Relaxed structures: Im-3m Na(100) on Pm-3m YAg(100)

4 cells of Na(100) on 5 of YAg(100), with [010] along [012]; the film is strained by −3.5% and −3.5% in the plane and +5.9% along its normal. The learned potential PET-MAD placed the film on the substrate, for up to three pairs of terminations. DFT then relaxed up to 6 Å on each side of the interface, with the rest of the substrate held and the rest of the film rigid, and the same atoms of each slab alone.

The interface (Ag20Na24Y20), relaxed in r2SCAN+rVV10:
64
Lattice="3.61 7.22 0 -7.22 3.61 0 0 0 38.4" pbc="T T F"
Y -7.216 3.613 6.512
Y -3.606 3.613 6.512
Y 0.004 3.613 6.512
Y -3.606 7.223 6.512
Y 0.004 7.223 6.512
Ag -1.803 1.808 8.164
Ag -5.413 5.418 8.164
Ag -1.803 5.418 8.164
Ag 1.807 5.418 8.164
Ag -1.803 9.028 8.164
Y 0 0 10.035
Y -3.61 3.61 10.035
Y 0 3.61 10.035
Y -3.61 7.22 10.035
Y 0 7.22 10.035
Ag -1.805 1.805 11.832
Ag -5.415 5.415 11.832
Ag -1.805 5.415 11.832
Ag 1.805 5.415 11.832
Ag -1.805 9.025 11.832
Y 0 0 13.637
Y -3.61 3.61 13.637
Y 0 3.61 13.637
Y -3.61 7.22 13.637
Y 0 7.22 13.637
Ag -1.817 1.824 15.435
Ag -5.407 5.396 15.431
Ag -1.826 5.404 15.435
Ag 1.803 5.414 15.41
Ag -1.788 9.034 15.432
Y -0.015 3.626 17.291
Y -3.632 7.207 17.289
Y 0.015 7.23 17.29
Y -3.603 10.809 17.29
Y -3.619 3.611 17.411
Ag 1.802 5.405 18.945
Ag -1.727 1.812 18.966
Ag -5.512 5.413 18.982
Ag -1.813 5.498 18.967
Ag -1.806 8.934 18.978
Na -3.796 7.092 20.739
Na 0.192 7.32 20.728
Na -3.519 10.645 20.723
Na -0.137 3.807 20.751
Na -3.62 3.595 21.053
Na 0.347 1.811 23.227
Na -1.776 7.31 23.249
Na 1.891 5.448 23.265
Na 1.01 8.316 25.233
Na -0.919 4.509 25.269
Na -4.345 6.286 25.419
Na -2.491 10.003 25.375
Na 0.122 1.856 27.674
Na -3.488 3.661 27.674
Na 1.927 5.466 27.674
Na -1.683 7.271 27.674
Na -0.777 4.562 29.874
Na -4.387 6.367 29.874
Na 1.028 8.172 29.874
Na -2.582 9.977 29.874
Na 0.133 1.856 32.174
Na -3.477 3.661 32.174
Na 1.938 5.466 32.174
Na -1.672 7.271 32.174

The strained slab of Im-3m Na(100) alone (Na24), relaxed in r2SCAN+rVV10:
24
Lattice="3.61 7.22 0 -7.22 3.61 0 0 0 25.6" pbc="T T F"
Na -0.793 4.549 7.2
Na -4.403 6.354 7.2
Na 1.012 8.159 7.2
Na -2.598 9.964 7.2
Na 0.107 1.842 9.415
Na -3.503 3.647 9.415
Na 1.912 5.452 9.415
Na -1.698 7.257 9.415
Na -0.798 4.55 11.654
Na -4.408 6.355 11.654
Na 1.007 8.16 11.654
Na -2.603 9.965 11.654
Na 0.103 1.843 13.888
Na -3.507 3.648 13.888
Na 1.908 5.453 13.888
Na -1.702 7.258 13.888
Na -0.796 4.549 16.088
Na -4.406 6.354 16.088
Na 1.009 8.159 16.088
Na -2.601 9.964 16.088
Na 0.114 1.843 18.388
Na -3.496 3.647 18.388
Na 1.919 5.452 18.388
Na -1.691 7.258 18.388

The interface (Ag20Na24Y20), relaxed in r2SCAN+rVV10:
64
Lattice="3.61 7.22 0 -7.22 3.61 0 0 0 40.32" pbc="T T F"
Ag -1.803 1.807 7.019
Ag -5.413 5.417 7.019
Ag -1.803 5.417 7.019
Ag 1.807 5.417 7.019
Ag -1.803 9.027 7.019
Y -3.61 3.607 8.73
Y 0 3.607 8.73
Y -3.61 7.218 8.73
Y 0 7.218 8.73
Y -3.61 10.827 8.73
Ag -1.802 1.808 10.554
Ag -5.412 5.418 10.554
Ag -1.802 5.418 10.554
Ag 1.808 5.418 10.554
Ag -1.802 9.028 10.554
Y 0 0 12.337
Y -3.61 3.61 12.337
Y 0 3.61 12.337
Y -3.61 7.22 12.337
Y 0 7.22 12.337
Ag -1.805 1.805 14.142
Ag -5.415 5.415 14.142
Ag -1.805 5.415 14.142
Ag 1.805 5.415 14.142
Ag -1.805 9.025 14.142
Y -3.61 7.221 15.939
Y -3.61 3.614 15.955
Y 0.004 3.612 15.956
Y -0.004 7.219 15.955
Y -3.608 10.828 15.954
Ag -1.805 1.803 17.787
Ag -5.416 5.424 17.809
Ag -1.819 5.414 17.809
Ag 1.819 5.426 17.81
Ag -1.802 9.016 17.81
Y -7.199 3.648 19.549
Y -3.628 3.576 19.549
Y -0.034 3.633 19.545
Y -3.611 7.222 19.514
Y 0.034 7.202 19.549
Na -2.036 5.252 22.279
Na 2.041 5.585 22.277
Na -5.582 5.656 22.279
Na -1.639 8.796 22.278
Na -1.804 1.808 23.026
Na -5.393 3.619 24.735
Na 0.006 5.426 24.735
Na -3.601 7.228 24.807
Na 0.767 2.674 26.722
Na -2.652 4.378 26.728
Na 2.678 6.474 26.718
Na -0.746 8.174 26.724
Na -1.793 1.815 29.063
Na -5.403 3.62 29.063
Na 0.012 5.425 29.063
Na -3.598 7.23 29.063
Na 0.917 2.715 31.263
Na -2.693 4.52 31.263
Na 2.722 6.325 31.263
Na -0.888 8.13 31.263
Na -1.783 1.814 33.564
Na -5.393 3.619 33.564
Na 0.023 5.424 33.564
Na -3.588 7.229 33.564
